Relaxed crystal structures

CoF4 (Cmce), relaxed in r2SCAN+U:
{"group": "Cmce", "cell": {"a": 5.438, "b": 9.831, "c": 4.652}, "sites": [["Co", "4a", 0, 0, 0], ["F", "8e", 0.25, 0.0728, 0.25], ["F", "8f", 0, 0.1534, 0.8064]]}

CoF4 (P3), relaxed in r2SCAN+U:
{"group": "P3", "cell": {"a": 7.246, "c": 7.078}, "sites": [["Co", "3d", 0.4997, -0.0002, 0], ["Co", "1a", 0, 0, 0.5317], ["F", "3d", 0.7814, 0.1935, 0.9557], ["F", "3d", 0.2177, 0.8066, 0.0428], ["F", "3d", 0.5342, 0.0606, 0.2321], ["F", "3d", 0.466, 0.9413, 0.7668], ["F", "3d", 0.1334, 0.8741, 0.4508], ["F", "1a", 0, 0, 0.7756]]}

LiCo2F8 (P-1), relaxed in r2SCAN+U:
{"group": "P-1", "cell": {"a": 5.384, "b": 4.846, "c": 5.407, "alpha": 88.58, "beta": 114.8, "gamma": 91.19}, "sites": [["Co", "1a", 0, 0, 0], ["Co", "1g", 0, 0.5, 0.5], ["Li", "1f", 0.5, 0, 0.5], ["F", "2i", 0.1124, 0.3197, 0.8337], ["F", "2i", 0.1332, 0.1925, 0.3534], ["F", "2i", 0.3372, 0.8675, 0.1298], ["F", "2i", 0.3169, 0.6569, 0.6067]]}

Co3F8 (P-1), relaxed in r2SCAN+U:
{"group": "P-1", "cell": {"a": 5.533, "b": 4.805, "c": 5.55, "alpha": 89.13, "beta": 112.82, "gamma": 91.79}, "sites": [["Co", "1a", 0, 0, 0], ["Co", "1g", 0, 0.5, 0.5], ["Co", "1f", 0.5, 0, 0.5], ["F", "2i", 0.1174, 0.2892, 0.8216], ["F", "2i", 0.1425, 0.2125, 0.339], ["F", "2i", 0.3282, 0.8529, 0.1312], ["F", "2i", 0.3172, 0.6916, 0.6098]]}

Co4F13 (Immm), relaxed in r2SCAN+U:
{"group": "Immm", "cell": {"a": 7.512, "b": 7.38, "c": 7.374}, "sites": [["Co", "8k", 0.25, 0.25, 0.25], ["F", "8l", 0, 0.279, 0.2], ["F", "8m", 0.2148, 0, 0.3034], ["F", "8n", 0.297, 0.2062, 0], ["F", "2a", 0, 0, 0]]}

CoF4 (P1), relaxed in r2SCAN+U:
{"group": "P1", "cell": {"a": 9.098, "b": 4.953, "c": 5.181, "alpha": 90.05, "beta": 88.1, "gamma": 97.32}, "sites": [["Co", "1a", 0, 0, 0], ["Co", "1a", 0.0001, 0.4997, 0.4998], ["Co", "1a", 0.5017, 0.6226, 0.8456], ["F", "1a", 0.0556, 0.3435, 0.7967], ["F", "1a", 0.9449, 0.6563, 0.203], ["F", "1a", 0.0586, 0.1825, 0.2967], ["F", "1a", 0.9409, 0.8171, 0.7033], ["F", "1a", 0.1738, 0.9219, 0.9497], ["F", "1a", 0.8261, 0.0779, 0.0494], ["F", "1a", 0.1747, 0.6599, 0.458], ["F", "1a", 0.8256, 0.3403, 0.5431], ["F", "1a", 0.3446, 0.4656, 0.0049], ["F", "1a", 0.6581, 0.5374, 0.9881], ["F", "1a", 0.5028, 0.5287, 0.5243], ["F", "1a", 0.5031, 0.9724, 0.8601]]}

Co5F14 (P-1), relaxed in r2SCAN+U:
{"group": "P-1", "cell": {"a": 8.971, "b": 4.839, "c": 5.418, "alpha": 89.2, "beta": 87.68, "gamma": 75.36}, "sites": [["Co", "2i", 0.204, 0.6506, 0.7053], ["Co", "2i", 0.2083, 0.1594, 0.2141], ["Co", "1e", 0.5, 0.5, 0], ["F", "2i", 0.2566, 0.9384, 0.519], ["F", "2i", 0.2782, 0.8055, 0.0105], ["F", "2i", 0.4094, 0.421, 0.6952], ["F", "2i", 0.4017, 0.2123, 0.1714], ["F", "2i", 0.1479, 0.3797, 0.9096], ["F", "2i", 0.1465, 0.5007, 0.4097], ["F", "2i", -0.0098, 0.8893, 0.7576]]}

CoF3 (P21/c), relaxed in r2SCAN+U:
{"group": "P2_1/n", "cell": {"a": 4.78, "b": 4.851, "c": 8.472, "beta": 92.37}, "sites": [["Co", "4e", 0.0076, -0.0014, 0.32], ["F", "4e", 0.3128, 0.3353, 0.0047], ["F", "4e", 0.2705, 0.3004, 0.3212], ["F", "4e", 0.7305, 0.6926, 0.3135]]}
